Relaxed point defects in Ge3N4 (P63/m)

Each is one defect in a periodic cell, named by the atoms that it adds and removes. Nearby atoms may have rearranged, and its site needn't be the most stable one. Unless it was free, the lattice is the bulk crystal's, which may come from another functional.

One interstitial N atom (Ge36N49, charge +2, atomic moments summing to 0.8 μB), loosely relaxed in r2SCAN:
85
Lattice="8.0433 0 -6.1605 -4.0217 6.9657 -6.1605 4.0217 6.9657 6.1605" pbc="T T T"
N 5.134 4.669 -8.488
N 1.547 7.075 -8.51
N 5.348 9.053 -8.435
N 6.872 2.312 -6.951
N 2.539 4.602 -7.007
Ge 1.66 7.975 -6.965
N 6.587 11.811 -6.956
Ge 4.31 4.101 -6.948
N -1.359 6.762 -6.928
N 6.572 6.783 -6.936
Ge 6.311 8.608 -6.93
N 2.837 9.365 -6.941
N 0.112 9.148 -6.395
N 2.019 6.917 -5.519
Ge 7.688 2.855 -5.412
N -0.011 4.605 -5.387
N 5.116 4.647 -5.385
N 8.008 4.647 -5.401
Ge 1.745 5.098 -5.439
Ge -1.426 5.755 -5.386
Ge 6.571 5.79 -5.389
N 5.433 9.082 -5.398
Ge 3.758 9.838 -5.411
N 4.023 11.632 -5.408
Ge 5.734 12.279 -5.405
N 0.3 8.853 -5.009
Ge 1.757 7.889 -4.015
N -0.316 9.555 -4.045
Ge 5.457 1.15 -3.858
N 6.866 2.337 -3.859
N -1.407 6.791 -3.85
N 6.518 6.784 -3.854
Ge 9.455 8.126 -3.888
Ge 6.322 8.617 -3.857
N 2.871 9.308 -3.875
N 8.032 9.28 -3.887
Ge 8.314 11.086 -3.867
N 6.603 11.757 -3.887
Ge 2.312 1.649 -3.833
Ge 4.305 4.089 -3.832
N 2.565 4.688 -3.846
Ge -1.916 8.553 -3.813
N 4.028 2.281 -3.598
N 1.495 7.104 -2.397
N 1.429 2.086 -2.275
Ge -0.295 2.807 -2.313
Ge 7.709 2.89 -2.328
N -0.014 4.616 -2.314
N 5.122 4.644 -2.278
N 8.006 4.675 -2.323
Ge 1.697 5.236 -2.334
Ge 9.69 5.37 -2.296
Ge -1.432 5.771 -2.306
Ge 6.576 5.815 -2.303
N 9.417 7.175 -2.318
N 5.427 9.052 -2.319
Ge 3.741 9.781 -2.314
N 4.009 11.584 -2.339
N 1.095 11.681 -2.308
Ge 5.729 12.189 -2.347
Ge 2.608 12.742 -2.325
Ge 1.399 8.156 -0.854
N -0.035 9.296 -0.923
N 2.554 4.731 -0.766
N 6.551 6.81 -0.772
Ge 9.45 8.137 -0.775
Ge 6.326 8.642 -0.77
N 2.874 9.257 -0.79
Ge 0.246 11.108 -0.786
Ge 2.218 1.562 -0.726
Ge 4.312 4.185 -0.715
N 8.038 9.271 -0.666
Ge 1.648 5.345 0.738
N 1.405 7.165 0.689
N 1.29 1.999 0.77
N 5.135 4.749 0.794
Ge 6.64 5.829 0.763
N 9.506 7.138 0.763
N 5.456 9.1 0.787
Ge 3.725 9.751 0.765
N 1.11 11.634 0.751
Ge 4.211 4.395 2.315
N 2.543 5.078 2.308
N 6.594 6.793 2.316
N 2.899 9.217 2.307

One interstitial N atom (Ge36N49, charge -2, atomic moments summing to 0.7 μB), loosely relaxed in r2SCAN:
85
Lattice="8.0433 0 -6.1605 -4.0217 6.9657 -6.1605 4.0217 6.9657 6.1605" pbc="T T T"
N 5.181 4.664 -8.476
N 5.386 8.905 -8.487
N 1.467 7.195 -8.444
N 2.622 4.884 -6.954
N 6.898 2.317 -6.918
Ge 4.32 4.125 -6.936
N -1.428 6.814 -6.921
N 6.629 6.833 -6.933
Ge 1.464 8.189 -6.91
Ge 6.381 8.738 -6.924
N 2.895 9.351 -6.928
N 6.434 11.007 -6.893
Ge 5.854 12.384 -5.518
Ge 7.769 2.846 -5.385
N 0.026 4.647 -5.395
N 5.165 4.687 -5.396
N 8.063 4.657 -5.388
Ge 1.733 5.329 -5.403
Ge -1.419 5.782 -5.401
Ge 6.63 5.825 -5.406
N 1.515 7.165 -5.386
N 5.363 8.904 -5.376
Ge 3.785 9.856 -5.391
N 4.107 11.658 -5.38
N 8.004 9.356 -3.954
N 2.608 4.86 -3.856
N -1.412 6.78 -3.866
Ge 9.421 8.192 -3.874
Ge 6.327 8.613 -3.852
Ge 8.315 11.156 -3.864
N 6.671 11.966 -3.885
Ge 5.427 1.238 -3.822
Ge 2.336 1.686 -3.829
N 6.922 2.333 -3.842
Ge 4.329 4.192 -3.833
N 6.562 6.787 -3.846
Ge 1.467 8.159 -3.84
Ge -1.696 8.607 -3.848
N 0.013 9.286 -3.844
N 2.907 9.323 -3.846
Ge 0.311 11.106 -3.833
N 4.018 2.396 -3.743
N 9.175 7.185 -2.394
N 1.442 2.164 -2.29
Ge -0.283 2.834 -2.293
Ge 7.816 2.869 -2.306
N 0.01 4.647 -2.305
N 5.195 4.708 -2.3
N 8.144 4.67 -2.295
Ge 1.729 5.288 -2.298
Ge -1.416 5.82 -2.294
Ge 6.715 5.809 -2.299
N 1.574 7.121 -2.33
N 5.494 9.145 -2.304
Ge 3.778 9.833 -2.307
N 1.168 11.578 -2.278
N 4.044 11.65 -2.305
Ge 5.752 12.337 -2.342
Ge 2.578 12.767 -2.292
Ge 9.891 5.404 -2.171
Ge 2.337 1.681 -0.758
Ge 4.351 4.173 -0.752
N 10.925 6.23 -0.771
N 6.497 6.797 -0.757
Ge 9.519 8.039 -0.765
Ge 1.525 8.088 -0.777
Ge 6.386 8.638 -0.765
N 0.117 9.201 -0.809
N 2.981 9.229 -0.766
N 8.087 9.292 -0.772
Ge 0.257 11.043 -0.758
N 4.042 2.356 -0.724
N 2.62 4.852 -0.739
N 1.438 2.137 0.779
N 5.207 4.672 0.796
Ge 1.739 5.311 0.831
Ge 6.688 5.822 0.793
N 1.528 7.138 0.783
N 5.504 9.139 0.782
Ge 3.779 9.795 0.783
N 1.172 11.592 0.758
N 9.167 7.195 0.867
N 6.493 6.812 2.342
N 2.919 9.239 2.319
N 2.644 4.88 2.371

One interstitial Ge atom (Ge37N48, charge +4), loosely relaxed in r2SCAN:
85
Lattice="8.0433 0 -6.1605 -4.0217 6.9657 -6.1605 4.0217 6.9657 6.1605" pbc="T T T"
N 5.17 4.711 -8.518
N 1.514 7.111 -8.544
N 5.323 9.049 -8.383
Ge 1.683 8.105 -7.084
N 6.914 2.313 -6.957
Ge 4.341 4.152 -6.946
N 2.647 4.922 -6.931
N 6.579 6.795 -6.944
Ge 6.317 8.609 -6.894
N 2.883 9.397 -6.911
N 6.566 11.74 -6.943
N -1.397 6.86 -6.809
Ge 7.674 2.898 -5.408
N -0.049 4.646 -5.391
N 5.191 4.614 -5.393
N 8.032 4.676 -5.409
Ge 1.706 5.166 -5.395
Ge -1.595 5.615 -5.399
Ge 6.598 5.807 -5.387
N 1.5 7.156 -5.382
Ge -0.219 7.845 -5.37
N 5.429 9.067 -5.374
Ge 3.795 9.873 -5.376
N 4.027 11.661 -5.366
Ge 5.747 12.294 -5.398
N -1.375 6.884 -4.001
Ge 5.449 1.189 -3.903
Ge 2.313 1.662 -3.892
N 6.9 2.323 -3.854
Ge 4.32 4.122 -3.856
N 2.633 4.888 -3.858
Ge 9.472 8.108 -3.855
N 0.014 9.15 -3.923
N 8.028 9.23 -3.891
N 6.597 11.757 -3.864
N 4.012 2.316 -3.753
N 6.484 6.784 -3.839
Ge 6.308 8.61 -3.831
Ge -1.896 8.789 -3.758
N 2.942 9.368 -3.819
Ge 8.28 11.03 -3.825
Ge 0.305 11.1 -3.849
Ge 1.707 8.105 -3.675
N 1.337 2.15 -2.41
Ge -0.371 2.883 -2.354
N 0.007 4.673 -2.366
Ge 7.705 2.938 -2.329
N 5.159 4.586 -2.283
N 8.021 4.709 -2.325
Ge 1.741 5.235 -2.294
Ge 9.745 5.308 -2.313
Ge -1.392 5.824 -2.328
Ge 6.564 5.814 -2.293
N 9.57 7.13 -2.322
N 5.477 9.156 -2.293
N 1.13 11.648 -2.295
Ge 5.762 12.241 -2.329
Ge 2.621 12.773 -2.306
N 1.572 7.076 -2.23
Ge 3.784 9.841 -2.247
N 4.036 11.647 -2.243
Ge 2.107 1.776 -0.868
N -0.012 9.24 -0.896
N 2.555 4.627 -0.759
N 6.511 6.812 -0.754
Ge 9.482 8.143 -0.798
Ge 6.357 8.647 -0.774
N 2.872 9.285 -0.762
N 8.064 9.306 -0.795
Ge 0.216 11.05 -0.81
N 4.005 2.158 -0.659
Ge 4.322 4.088 -0.743
Ge 1.44 8.121 -0.717
N 9.521 7.152 0.74
N 1.364 2.159 0.766
N 5.155 4.638 0.78
Ge 1.714 5.251 0.777
Ge 6.605 5.809 0.774
N 1.545 7.089 0.785
N 5.498 9.22 0.755
Ge 3.732 9.769 0.771
N 0.999 11.555 0.757
N 2.541 4.631 2.327
N 6.541 6.801 2.324
N 2.829 9.308 2.28

One interstitial Ge atom (Ge37N48, charge +2), relaxed in r2SCAN:
85
Lattice="8.0433 0 -6.1605 -4.0217 6.9657 -6.1605 4.0217 6.9657 6.1605" pbc="T T T"
Ge 4.035 6.985 -12.292
N 5.177 4.627 -8.47
N 1.425 7.135 -8.47
N 5.47 9.126 -8.471
N 6.991 2.158 -6.917
Ge 4.302 4.152 -6.93
N 2.615 4.874 -6.931
N -1.619 6.8 -6.917
N 6.542 6.79 -6.931
Ge 1.451 8.129 -6.93
Ge 6.321 8.613 -6.931
N 2.918 9.231 -6.931
N 6.695 11.925 -6.92
Ge 7.733 2.908 -5.371
N 0.035 4.619 -5.399
N 5.201 4.606 -5.393
N 8.05 4.683 -5.399
Ge 1.735 5.308 -5.387
Ge -1.348 5.777 -5.372
Ge 6.603 5.812 -5.387
N 1.395 7.125 -5.393
N 5.477 9.16 -5.392
Ge 3.735 9.776 -5.387
N 3.99 11.593 -5.397
Ge 5.686 12.21 -5.373
Ge 2.319 1.653 -3.863
N 4.025 2.318 -3.866
Ge 4.314 4.13 -3.853
N 2.609 4.835 -3.85
Ge 1.424 8.131 -3.853
Ge 9.478 8.143 -3.862
Ge 6.335 8.633 -3.853
N -0.002 9.287 -3.871
N 2.886 9.257 -3.851
N 8.048 9.288 -3.868
Ge 0.276 11.098 -3.862
Ge 5.449 1.174 -3.843
N 6.938 2.272 -3.846
N -1.495 6.785 -3.846
N 6.577 6.804 -3.85
Ge -1.703 8.622 -3.842
Ge 8.325 11.094 -3.842
N 6.631 11.836 -3.846
N 1.425 2.103 -2.321
Ge -0.274 2.83 -2.323
Ge 7.773 2.83 -2.304
N -0.002 4.637 -2.297
N 8.051 4.641 -2.299
N 5.165 4.67 -2.315
Ge 1.712 5.296 -2.313
Ge 9.753 5.306 -2.323
Ge -1.431 5.785 -2.304
Ge 6.626 5.798 -2.312
N 1.465 7.124 -2.316
N 9.534 7.142 -2.321
N 5.442 9.101 -2.316
Ge 3.734 9.801 -2.313
N 1.114 11.646 -2.321
N 4.022 11.615 -2.298
Ge 5.73 12.278 -2.304
Ge 2.593 12.755 -2.323
Ge 2.366 1.724 -0.794
N 4.062 2.337 -0.768
Ge 4.315 4.154 -0.779
N 2.571 4.768 -0.774
N 6.649 6.804 -0.773
Ge 1.444 8.12 -0.78
Ge 9.394 8.145 -0.793
Ge 6.314 8.622 -0.78
N -0.002 9.25 -0.771
N 2.853 9.315 -0.774
N 8.016 9.309 -0.768
Ge 0.312 11.028 -0.792
N 1.351 2.005 0.753
N 5.133 4.696 0.765
Ge 1.729 5.319 0.764
Ge 6.599 5.8 0.765
N 1.503 7.14 0.764
N 9.642 7.13 0.755
N 5.436 9.061 0.764
Ge 3.746 9.775 0.764
N 1.075 11.743 0.756
N 2.579 4.804 2.304
N 6.617 6.795 2.305
N 2.877 9.293 2.306

One interstitial Ge atom (Ge37N48, charge +3, atomic moments summing to 0.8 μB), loosely relaxed in r2SCAN:
85
Lattice="8.0433 0 -6.1605 -4.0217 6.9657 -6.1605 4.0217 6.9657 6.1605" pbc="T T T"
N 1.569 7.118 -8.552
N 5.149 4.609 -8.472
N 5.383 9.118 -8.389
Ge 1.727 8.118 -7.097
N -1.648 6.775 -6.968
N 6.929 2.302 -6.947
Ge 4.301 4.111 -6.921
N 2.623 4.906 -6.931
N 6.537 6.783 -6.918
Ge 6.325 8.604 -6.893
N 2.923 9.41 -6.928
N 6.598 11.769 -6.939
Ge 7.716 2.889 -5.409
N 5.17 4.609 -5.387
N -0.051 4.711 -5.39
N 8.032 4.679 -5.404
Ge 1.701 5.221 -5.393
Ge -1.583 5.739 -5.403
Ge 6.583 5.796 -5.372
N 1.602 7.196 -5.386
Ge -0.126 7.982 -5.387
N 5.442 9.082 -5.373
Ge 3.809 9.883 -5.379
N 4.034 11.673 -5.377
Ge 5.759 12.3 -5.397
Ge 5.463 1.199 -3.904
Ge 2.298 1.66 -3.897
N 6.927 2.325 -3.854
Ge 4.3 4.117 -3.855
N 2.615 4.888 -3.853
Ge 9.484 8.123 -3.852
N 0.024 9.143 -3.867
N 8.032 9.231 -3.873
Ge 0.273 11.06 -3.861
N 6.606 11.752 -3.865
N 4.008 2.305 -3.769
N -1.598 6.779 -3.837
N 6.475 6.787 -3.838
Ge -1.911 8.624 -3.758
Ge 6.316 8.615 -3.831
N 2.967 9.372 -3.82
Ge 8.298 11.032 -3.838
Ge 1.736 8.109 -3.669
N 1.375 2.202 -2.404
Ge 2.544 12.733 -2.358
Ge -0.352 2.879 -2.343
Ge 7.75 2.955 -2.34
N 5.163 4.585 -2.3
N -0.015 4.675 -2.337
N 8.036 4.731 -2.329
Ge 1.717 5.236 -2.289
Ge 9.766 5.322 -2.312
Ge -1.47 5.772 -2.276
Ge 6.561 5.811 -2.302
N 9.579 7.144 -2.319
N 5.478 9.159 -2.294
N 1.13 11.543 -2.327
N 4.023 11.668 -2.266
Ge 5.753 12.244 -2.334
N 1.602 7.085 -2.222
Ge 3.791 9.865 -2.247
Ge 2.11 1.664 -0.878
N -0.007 9.236 -0.857
N 4.039 2.175 -0.752
Ge 4.309 4.087 -0.768
N 2.567 4.681 -0.757
N 6.474 6.796 -0.762
Ge 9.488 8.145 -0.791
Ge 6.33 8.63 -0.766
N 2.882 9.307 -0.761
Ge 0.242 11.047 -0.791
Ge 1.454 8.135 -0.713
N 8.042 9.269 -0.746
N 9.544 7.156 0.746
N 1.407 2.161 0.765
N 5.166 4.572 0.769
Ge 1.714 5.271 0.775
Ge 6.581 5.788 0.757
N 1.54 7.107 0.787
N 5.473 9.221 0.753
Ge 3.725 9.833 0.775
N 1.07 11.545 0.762
N 2.563 4.713 2.316
N 6.496 6.792 2.287
N 2.844 9.318 2.285

One interstitial Ge atom (Ge37N48, charge +1, atomic moments summing to 0.5 μB), relaxed in r2SCAN:
85
Lattice="8.0433 0 -6.1605 -4.0217 6.9657 -6.1605 4.0217 6.9657 6.1605" pbc="T T T"
N 5.161 4.652 -8.482
N 1.454 7.137 -8.483
N 5.457 9.101 -8.483
N 6.923 2.265 -6.907
Ge 4.302 4.154 -6.938
N 2.611 4.873 -6.934
N -1.486 6.804 -6.907
N 6.545 6.787 -6.934
Ge 1.451 8.129 -6.937
Ge 6.32 8.611 -6.938
N 2.919 9.235 -6.934
N 6.636 11.814 -6.909
Ge 7.746 2.902 -5.372
N 0.038 4.615 -5.387
N 5.178 4.636 -5.396
N 8.052 4.687 -5.387
Ge 1.735 5.309 -5.387
Ge -1.356 5.771 -5.373
Ge 6.603 5.81 -5.387
N 1.431 7.13 -5.395
N 5.464 9.125 -5.395
Ge 3.735 9.775 -5.387
N 3.983 11.592 -5.386
Ge 5.681 12.221 -5.374
Ge 5.457 1.173 -3.858
Ge 2.319 1.655 -3.857
N 4.027 2.317 -3.867
Ge 4.315 4.129 -3.854
Ge 1.423 8.131 -3.853
Ge 9.475 8.143 -3.856
Ge -1.708 8.617 -3.859
Ge 6.336 8.634 -3.854
N -0.003 9.286 -3.869
N 8.048 9.292 -3.868
Ge 0.278 11.096 -3.856
Ge 8.323 11.102 -3.858
N 6.91 2.318 -3.849
N 2.612 4.84 -3.849
N -1.442 6.787 -3.849
N 6.573 6.803 -3.849
N 2.889 9.252 -3.849
N 6.606 11.791 -3.85
N 1.445 2.143 -2.316
Ge -0.274 2.826 -2.306
Ge 7.77 2.832 -2.309
N 0.001 4.636 -2.297
N 8.05 4.643 -2.298
N 5.16 4.675 -2.316
Ge 1.713 5.295 -2.311
Ge 9.755 5.31 -2.307
Ge -1.427 5.786 -2.308
Ge 6.625 5.798 -2.312
N 1.472 7.125 -2.316
N 9.489 7.141 -2.316
N 5.44 9.093 -2.316
Ge 3.734 9.8 -2.311
N 1.139 11.608 -2.316
N 4.021 11.612 -2.298
Ge 5.729 12.275 -2.309
Ge 2.59 12.756 -2.306
Ge 2.369 1.71 -0.793
N 4.067 2.338 -0.778
Ge 4.314 4.155 -0.777
N 2.585 4.804 -0.77
N 6.614 6.799 -0.77
Ge 1.445 8.12 -0.778
Ge 9.402 8.156 -0.792
Ge 6.313 8.62 -0.778
N -0.003 9.244 -0.779
N 2.876 9.287 -0.77
N 8.011 9.314 -0.779
Ge 0.3 11.03 -0.792
Ge 0.007 0.008 -0.004
N 1.407 2.106 0.741
N 9.528 7.126 0.743
N 1.13 11.654 0.743
N 5.131 4.693 0.77
Ge 1.729 5.32 0.772
Ge 6.598 5.8 0.773
N 1.5 7.143 0.769
N 5.44 9.061 0.769
Ge 3.747 9.775 0.772
N 2.591 4.828 2.318
N 6.59 6.792 2.318
N 2.891 9.271 2.318

N in place of one Ge atom (Ge35N49, charge +1), loosely relaxed in r2SCAN:
84
Lattice="8.0433 0 -6.1605 -4.0217 6.9657 -6.1605 4.0217 6.9657 6.1605" pbc="T T T"
N 5.166 4.616 -8.475
N 1.584 7.202 -8.529
N 5.419 9.038 -8.444
N 2.568 4.841 -6.951
Ge 1.422 8.175 -6.967
N 2.86 9.347 -7.028
Ge 4.273 4.153 -6.94
N 6.607 6.726 -6.909
N -1.548 6.816 -6.911
Ge 6.332 8.566 -6.911
N 6.62 11.764 -6.915
N 7.105 2.39 -6.637
N 7.826 2.866 -5.394
N 8.019 4.338 -5.405
N -0.009 4.662 -5.376
N 5.077 4.702 -5.395
Ge 1.702 5.328 -5.403
Ge 6.61 5.669 -5.395
Ge -1.461 5.779 -5.391
N 1.483 7.166 -5.423
N 5.415 9.042 -5.397
Ge 3.724 9.798 -5.432
N 4.018 11.607 -5.397
Ge 5.733 12.242 -5.386
N 7.092 2.42 -4.142
Ge 5.554 1.22 -3.927
Ge 2.361 1.66 -3.851
N 2.578 4.845 -3.856
N 6.622 6.728 -3.88
N -1.553 6.815 -3.873
Ge 1.404 8.159 -3.868
Ge 6.324 8.569 -3.869
Ge -1.792 8.65 -3.851
N 8.038 9.239 -3.857
N -0.067 9.281 -3.9
N 2.866 9.297 -3.864
Ge 0.272 11.09 -3.851
N 4.089 2.328 -3.832
Ge 4.279 4.153 -3.849
Ge 9.493 8.119 -3.83
Ge 8.315 11.054 -3.848
N 6.614 11.776 -3.848
Ge 7.816 2.908 -2.402
N 1.441 2.153 -2.325
N 5.16 4.642 -2.31
N -0.006 4.682 -2.313
N 8.083 4.708 -2.342
Ge 1.707 5.334 -2.319
Ge 9.798 5.361 -2.274
Ge -1.459 5.798 -2.331
Ge 6.605 5.793 -2.3
N 1.465 7.157 -2.324
N 5.45 9.056 -2.32
Ge 3.742 9.795 -2.301
N 1.121 11.598 -2.304
N 4.01 11.631 -2.281
Ge 5.726 12.302 -2.333
Ge 2.556 12.761 -2.297
Ge -0.238 2.881 -2.226
N 9.678 7.211 -2.234
Ge 2.236 1.688 -0.761
Ge 4.292 4.13 -0.768
N 2.586 4.843 -0.779
N 6.58 6.794 -0.765
Ge 6.366 8.626 -0.774
N -0.004 9.24 -0.774
N 8.097 9.294 -0.764
Ge 0.278 11.051 -0.762
N 3.964 2.317 -0.732
Ge 1.436 8.097 -0.742
Ge 9.566 8.194 -0.681
N 2.913 9.229 -0.729
N 1.241 2.313 0.775
N 5.141 4.665 0.771
Ge 1.691 5.183 0.783
Ge 6.609 5.79 0.777
N 1.387 7.036 0.8
N 9.524 7.113 0.774
N 5.498 9.128 0.776
Ge 3.766 9.805 0.812
N 1.132 11.577 0.775
N 2.586 4.827 2.337
N 6.561 6.791 2.321
N 2.914 9.265 2.377

N in place of one Ge atom (Ge35N49, charge -1), loosely relaxed in r2SCAN:
84
Lattice="8.0433 0 -6.1605 -4.0217 6.9657 -6.1605 4.0217 6.9657 6.1605" pbc="T T T"
N 5.05 4.807 -8.505
N 1.468 7.103 -8.462
N 5.404 9.01 -8.441
N 6.531 2.666 -7.119
Ge 4.394 4.034 -6.955
N 2.617 4.744 -6.934
N 6.693 6.716 -6.903
N -1.534 6.837 -6.907
Ge 1.44 8.127 -6.939
Ge 6.33 8.55 -6.91
N 2.875 9.289 -6.882
N 6.611 11.755 -6.916
N 8.196 3.119 -5.405
N 8.252 4.429 -5.38
N 0.004 4.657 -5.406
N 5.08 4.741 -5.392
Ge 1.749 5.273 -5.408
Ge 6.654 5.641 -5.395
Ge -1.431 5.8 -5.392
N 1.483 7.117 -5.398
N 5.428 8.995 -5.377
Ge 3.753 9.786 -5.373
N 4.038 11.602 -5.385
Ge 5.738 12.293 -5.384
N 2.606 4.77 -3.862
N 6.714 6.707 -3.884
N -1.501 6.84 -3.88
Ge 1.427 8.123 -3.864
Ge 6.35 8.544 -3.855
Ge 8.305 11.086 -3.857
N 6.574 11.728 -3.854
Ge 5.492 1.203 -3.832
Ge 2.255 1.642 -3.844
N 3.966 2.267 -3.848
Ge 4.353 4.054 -3.846
Ge 9.495 8.132 -3.831
Ge -1.748 8.682 -3.842
N -0.01 9.275 -3.844
N 2.853 9.302 -3.85
N 8.042 9.261 -3.834
Ge 0.331 11.076 -3.828
N 6.655 2.561 -3.71
N 1.339 2.107 -2.3
Ge 7.71 2.805 -2.318
Ge -0.377 2.862 -2.296
N 8.083 4.615 -2.331
N 0.001 4.671 -2.334
N 5.11 4.74 -2.31
Ge 1.722 5.299 -2.349
Ge 9.771 5.31 -2.288
Ge 6.648 5.748 -2.309
Ge -1.443 5.799 -2.338
N 1.498 7.133 -2.326
N 9.557 7.127 -2.297
N 5.399 8.972 -2.333
Ge 3.733 9.786 -2.319
N 1.156 11.602 -2.279
N 4.026 11.6 -2.285
Ge 5.753 12.245 -2.288
Ge 2.599 12.763 -2.284
Ge 2.266 1.725 -0.773
N 4.009 2.31 -0.774
Ge 4.334 4.119 -0.78
N 2.647 4.872 -0.809
N 6.596 6.755 -0.769
Ge 1.43 8.114 -0.774
Ge 9.507 8.189 -0.771
Ge 6.292 8.581 -0.766
N -0.012 9.249 -0.762
N 2.863 9.276 -0.789
Ge 0.278 11.067 -0.759
N 7.978 9.228 -0.739
Ge 3.717 9.811 0.746
N 1.531 2.554 0.781
N 5.15 4.661 0.775
Ge 1.891 5.321 0.779
Ge 6.624 5.773 0.779
N 1.475 7.109 0.776
N 9.61 7.159 0.773
N 5.377 9.018 0.765
N 1.124 11.626 0.771
N 6.543 6.771 2.323
N 2.866 9.304 2.261
N 2.682 4.883 2.356

N in place of one Ge atom (Ge35N49, charge -3), loosely relaxed in r2SCAN:
84
Lattice="8.0433 0 -6.1605 -4.0217 6.9657 -6.1605 4.0217 6.9657 6.1605" pbc="T T T"
N 5.054 4.853 -8.51
N 1.452 7.093 -8.48
N 5.403 8.966 -8.483
N 6.496 2.735 -7.06
Ge 1.504 8.195 -6.997
N 2.963 9.31 -7.03
Ge 4.474 4.022 -6.942
N 2.647 4.725 -6.945
N 6.749 6.699 -6.887
N -1.52 6.843 -6.908
Ge 6.311 8.517 -6.93
N 6.63 11.785 -6.922
N 0.046 4.673 -5.455
Ge 3.776 9.793 -5.483
N 5.062 4.8 -5.373
Ge 1.817 5.278 -5.403
Ge 6.728 5.562 -5.371
Ge -1.396 5.803 -5.402
N 1.541 7.136 -5.446
N 5.45 9.009 -5.395
N 4.054 11.616 -5.371
Ge 5.754 12.305 -5.389
N 8.207 4.423 -5.272
N 8.316 3.026 -4.844
N 3.795 2.227 -3.963
N 2.647 4.732 -3.863
N 6.749 6.725 -3.886
N -1.424 6.823 -3.878
Ge 1.508 8.12 -3.897
Ge 9.502 8.144 -3.853
Ge 6.352 8.537 -3.866
N 2.911 9.314 -3.915
Ge 8.325 11.095 -3.855
N 6.594 11.74 -3.862
Ge 5.32 1.19 -3.835
Ge 4.501 3.94 -3.809
Ge -1.641 8.662 -3.824
N 0.081 9.273 -3.822
N 8.044 9.272 -3.848
Ge 0.336 11.089 -3.831
N 6.136 2.739 -3.463
Ge 7.765 2.884 -2.673
N 0.027 4.674 -2.395
Ge 1.763 5.282 -2.365
Ge 3.745 9.797 -2.356
N 1.249 2.037 -2.269
Ge -0.407 2.895 -2.257
N 8.078 4.657 -2.273
N 4.992 4.938 -2.284
Ge 9.775 5.33 -2.301
Ge -1.406 5.797 -2.331
Ge 6.631 5.778 -2.301
N 1.568 7.131 -2.349
N 9.634 7.16 -2.301
N 5.397 8.959 -2.338
N 1.165 11.608 -2.278
N 4.045 11.606 -2.31
Ge 5.778 12.242 -2.284
Ge 2.613 12.763 -2.273
N 4.01 2.327 -0.815
Ge 4.301 4.153 -0.784
N 2.587 4.832 -0.779
N 6.643 6.777 -0.752
Ge 1.434 8.116 -0.801
Ge 9.515 8.214 -0.771
Ge 6.286 8.592 -0.759
N -0.027 9.243 -0.781
N 7.973 9.233 -0.781
N 2.824 9.341 -0.826
Ge 0.286 11.059 -0.763
Ge 2.229 1.75 -0.73
N 5.269 8.921 0.737
Ge 3.687 9.843 0.727
N 5.152 4.664 0.768
Ge 1.777 5.284 0.798
Ge 6.627 5.768 0.775
N 1.549 7.133 0.756
N 9.655 7.178 0.774
N 1.14 11.637 0.766
N 1.562 2.53 0.902
N 6.51 6.749 2.327
Ge 6.14 8.573 2.32
N 2.833 9.372 2.267
N 2.689 4.889 2.353

N in place of one Ge atom (Ge35N49, charge -5), loosely relaxed in r2SCAN:
84
Lattice="8.0433 0 -6.1605 -4.0217 6.9657 -6.1605 4.0217 6.9657 6.1605" pbc="T T T"
N 5.393 8.943 -8.656
N 5.096 4.782 -8.495
N 1.455 7.072 -8.478
Ge 6.262 8.559 -7.071
N 2.974 9.26 -7.059
N 6.579 2.65 -6.995
N -1.401 6.72 -6.957
Ge 1.473 8.195 -6.998
Ge 4.421 4.037 -6.937
N 2.638 4.742 -6.949
N 6.634 6.742 -6.935
N 6.659 11.833 -6.927
N 1.522 7.118 -5.454
N 5.464 9.069 -5.466
Ge 3.743 9.762 -5.502
N 0.077 4.589 -5.436
N 5.021 4.781 -5.375
Ge 1.811 5.266 -5.387
Ge 6.591 5.718 -5.378
Ge -1.349 5.753 -5.407
N 4.047 11.583 -5.362
Ge 5.742 12.276 -5.393
N 8.081 4.746 -5.044
N 8.36 3.366 -4.761
Ge -1.747 8.562 -4.164
N 3.792 2.195 -3.959
N 2.671 4.731 -3.858
N 6.58 6.806 -3.868
Ge 1.415 8.124 -3.913
Ge 9.491 8.143 -3.86
Ge 6.332 8.616 -3.896
N 2.923 9.212 -3.921
N -0.01 9.262 -3.869
Ge 8.351 11.099 -3.859
N 6.622 11.76 -3.864
Ge 5.312 1.157 -3.831
Ge 4.538 3.887 -3.806
N -1.283 6.691 -3.842
N 8.042 9.29 -3.85
Ge 0.293 11.062 -3.838
N 6.173 2.692 -3.516
Ge 7.797 2.917 -2.728
Ge 1.8 5.301 -2.356
N 1.481 7.136 -2.363
Ge 3.722 9.745 -2.359
N 4.061 11.538 -2.362
N 5.064 4.86 -2.297
Ge 9.789 5.368 -2.308
Ge -1.345 5.722 -2.312
Ge 6.644 5.792 -2.322
N 9.478 7.174 -2.293
N 5.42 9.016 -2.329
N 1.214 11.491 -2.297
Ge 5.76 12.222 -2.294
Ge 2.63 12.684 -2.299
N 1.275 1.904 -2.208
Ge -0.335 2.806 -2.194
N 0.098 4.597 -2.22
N 8.093 4.671 -2.191
N 3.983 2.316 -0.846
Ge 4.305 4.128 -0.795
N 2.743 5.096 -0.805
N 6.608 6.766 -0.756
Ge 1.396 8.098 -0.795
Ge 9.503 8.213 -0.759
Ge 6.284 8.582 -0.75
N -0.056 9.247 -0.807
N 7.967 9.239 -0.755
N 2.838 9.274 -0.813
Ge 0.292 11.049 -0.778
Ge 2.194 1.646 -0.51
N 5.195 4.568 0.767
Ge 1.81 5.232 0.8
Ge 6.617 5.735 0.761
N 1.492 7.138 0.76
N 9.589 7.143 0.77
N 5.289 8.876 0.765
Ge 3.699 9.773 0.75
N 1.158 11.605 0.753
N 1.601 3.243 0.939
N 6.537 6.698 2.315
N 2.85 9.348 2.309
N 2.838 5.186 2.397
Ge 6.147 8.515 2.373
